Relaxed surfaces of MnIr2 (Cmmm)

Miller indices refer to the conventional cell with roughly a = 11.6 Å, b = 3.9 Å, c = 3.8 Å. A slab's termination, or an adsorbate's site, needn't be the most stable one. Unless it was free, the lattice is the bulk crystal's, which may come from another functional.

A (311) slab (16 Ir and 8 Mn atoms), relaxed in RPBE:
24
Lattice="5.4111 0 0 1.2775 7.052 0 0 0 20.9796" pbc="T T F"
Mn 1.277 3.856 7.144
Ir 2.686 1.528 7.21
Ir 5.356 1.571 7.205
Ir 3.941 3.878 7.247
Ir 2.639 6.199 7.23
Mn 5.325 6.273 7.157
Ir 2.707 0.002 9.426
Mn 4.03 2.337 9.373
Ir 1.31 2.355 9.426
Mn 2.653 4.703 9.375
Ir 5.361 4.672 9.395
Ir 1.278 7.039 9.376
Mn 1.38 0.793 11.605
Ir 4.083 0.824 11.585
Ir 2.723 3.141 11.554
Mn 5.415 3.158 11.606
Ir 1.326 5.493 11.554
Ir 4.033 5.509 11.603
Ir 5.504 1.618 13.732
Ir 2.672 6.348 13.749
Mn 2.756 1.639 13.836
Ir 4.088 3.925 13.775
Ir 1.347 3.968 13.77
Mn 5.397 6.275 13.823

A (311) slab with H added as an adsorbate (1 H, 32 Ir and 16 Mn atoms, net moment 0.1 μB), relaxed in RPBE with the first 24 atoms held:
49
Lattice="-4.1336 7.052 0 -6.6886 -7.052 0 0 0 20.9796" pbc="T T F"
Mn -5.411 -3.196 5.894
Mn -6.775 -0.78 5.907
Mn -1.364 -0.78 5.907
Mn -4.134 3.856 5.894
Ir -6.743 -5.481 5.955
Ir -8.159 -3.174 5.997
Ir -9.461 -0.853 5.98
Ir -4.05 -0.853 5.98
Ir -8.136 1.528 5.96
Ir -2.725 1.528 5.96
Ir -5.466 1.571 5.955
Ir -6.882 3.878 5.997
Ir -6.738 -2.38 8.145
Mn -4.035 -2.349 8.125
Ir -5.411 -0.013 8.126
Mn -6.793 2.337 8.123
Mn -1.382 2.337 8.123
Ir -5.461 4.672 8.145
Mn -2.758 4.703 8.125
Ir -4.133 7.039 8.126
Ir -5.378 -4.697 8.176
Ir -8.115 0.002 8.176
Ir -2.704 0.002 8.176
Ir -4.101 2.355 8.176
Ir -3.964 -3.918 10.316
Ir -5.365 -1.556 10.313
Ir -2.651 -1.545 10.348
Ir -6.738 0.821 10.334
Ir -1.326 0.819 10.336
Ir -2.687 3.141 10.301
Ir -4.082 5.496 10.311
Mn -6.682 -3.899 10.351
Ir -8.07 -1.541 10.353
Mn -9.444 0.781 10.36
Mn -4.031 0.789 10.352
Mn -5.404 3.158 10.356
Ir -6.611 -5.424 12.472
Ir -8.007 -3.146 12.515
Ir -5.337 -3.085 12.519
Ir -4.009 -0.7 12.498
Ir -5.307 1.624 12.476
Ir -6.727 3.926 12.523
Ir -4.061 3.974 12.516
Mn -6.675 -0.781 12.581
Mn -1.285 -0.771 12.559
Ir -9.397 -0.718 12.554
Mn -2.659 1.64 12.578
Mn -8.07 1.653 12.576
H -8.276 -0.045 13.656

A (311) slab with H added as an adsorbate (1 H, 32 Ir and 16 Mn atoms, net moment 0.1 μB), relaxed in RPBE with the first 24 atoms held:
49
Lattice="-4.1336 7.052 0 -6.6886 -7.052 0 0 0 20.9796" pbc="T T F"
Mn -5.411 -3.196 5.894
Mn -6.775 -0.78 5.907
Mn -1.364 -0.78 5.907
Mn -4.134 3.856 5.894
Ir -6.743 -5.481 5.955
Ir -8.159 -3.174 5.997
Ir -9.461 -0.853 5.98
Ir -4.05 -0.853 5.98
Ir -8.136 1.528 5.96
Ir -2.725 1.528 5.96
Ir -5.466 1.571 5.955
Ir -6.882 3.878 5.997
Ir -6.738 -2.38 8.145
Mn -4.035 -2.349 8.125
Ir -5.411 -0.013 8.126
Mn -6.793 2.337 8.123
Mn -1.382 2.337 8.123
Ir -5.461 4.672 8.145
Mn -2.758 4.703 8.125
Ir -4.133 7.039 8.126
Ir -5.378 -4.697 8.176
Ir -8.115 0.002 8.176
Ir -2.704 0.002 8.176
Ir -4.101 2.355 8.176
Ir -3.969 -3.914 10.305
Ir -5.365 -1.56 10.302
Ir -8.067 -1.548 10.346
Ir -6.746 0.821 10.335
Ir -1.327 0.824 10.333
Ir -2.692 3.137 10.299
Ir -4.085 5.492 10.31
Mn -6.687 -3.896 10.353
Ir -2.652 -1.541 10.361
Mn -9.454 0.788 10.374
Mn -4.036 0.79 10.354
Mn -5.41 3.154 10.353
Ir -6.632 -5.401 12.543
Ir -8.021 -3.125 12.508
Ir -5.343 -3.08 12.514
Ir -9.406 -0.739 12.528
Ir -4.021 -0.706 12.498
Ir -5.335 1.607 12.48
Ir -6.74 3.917 12.523
Ir -4.073 3.942 12.514
Mn -6.703 -0.783 12.568
Mn -1.309 -0.79 12.573
Mn -8.072 1.633 12.584
Mn -2.673 1.641 12.586
H -10.525 0.223 13.618

A (311) slab (32 Ir and 16 Mn atoms), relaxed in RPBE with the first 24 atoms held:
48
Lattice="-4.1336 7.052 0 -6.6886 -7.052 0 0 0 20.9796" pbc="T T F"
Mn -5.411 -3.196 5.894
Mn -6.775 -0.78 5.907
Mn -1.364 -0.78 5.907
Mn -4.134 3.856 5.894
Ir -6.743 -5.481 5.955
Ir -8.159 -3.174 5.997
Ir -9.461 -0.853 5.98
Ir -4.05 -0.853 5.98
Ir -8.136 1.528 5.96
Ir -2.725 1.528 5.96
Ir -5.466 1.571 5.955
Ir -6.882 3.878 5.997
Ir -6.738 -2.38 8.145
Mn -4.035 -2.349 8.125
Ir -5.411 -0.013 8.126
Mn -6.793 2.337 8.123
Mn -1.382 2.337 8.123
Ir -5.461 4.672 8.145
Mn -2.758 4.703 8.125
Ir -4.133 7.039 8.126
Ir -5.378 -4.697 8.176
Ir -8.115 0.002 8.176
Ir -2.704 0.002 8.176
Ir -4.101 2.355 8.176
Ir -3.966 -3.913 10.305
Ir -5.364 -1.56 10.307
Ir -6.74 0.822 10.335
Ir -1.329 0.822 10.336
Ir -2.688 3.139 10.304
Ir -4.087 5.491 10.305
Mn -6.685 -3.896 10.354
Ir -8.067 -1.543 10.352
Ir -2.656 -1.543 10.352
Mn -9.444 0.792 10.354
Mn -4.033 0.792 10.355
Mn -5.407 3.157 10.354
Ir -6.6 -5.435 12.481
Ir -8.015 -3.128 12.524
Ir -5.344 -3.084 12.521
Ir -9.429 -0.705 12.498
Ir -4.02 -0.705 12.499
Ir -5.324 1.618 12.482
Ir -6.737 3.924 12.523
Ir -4.067 3.969 12.52
Mn -6.706 -0.777 12.574
Mn -1.294 -0.776 12.573
Mn -8.069 1.638 12.584
Mn -2.659 1.64 12.585
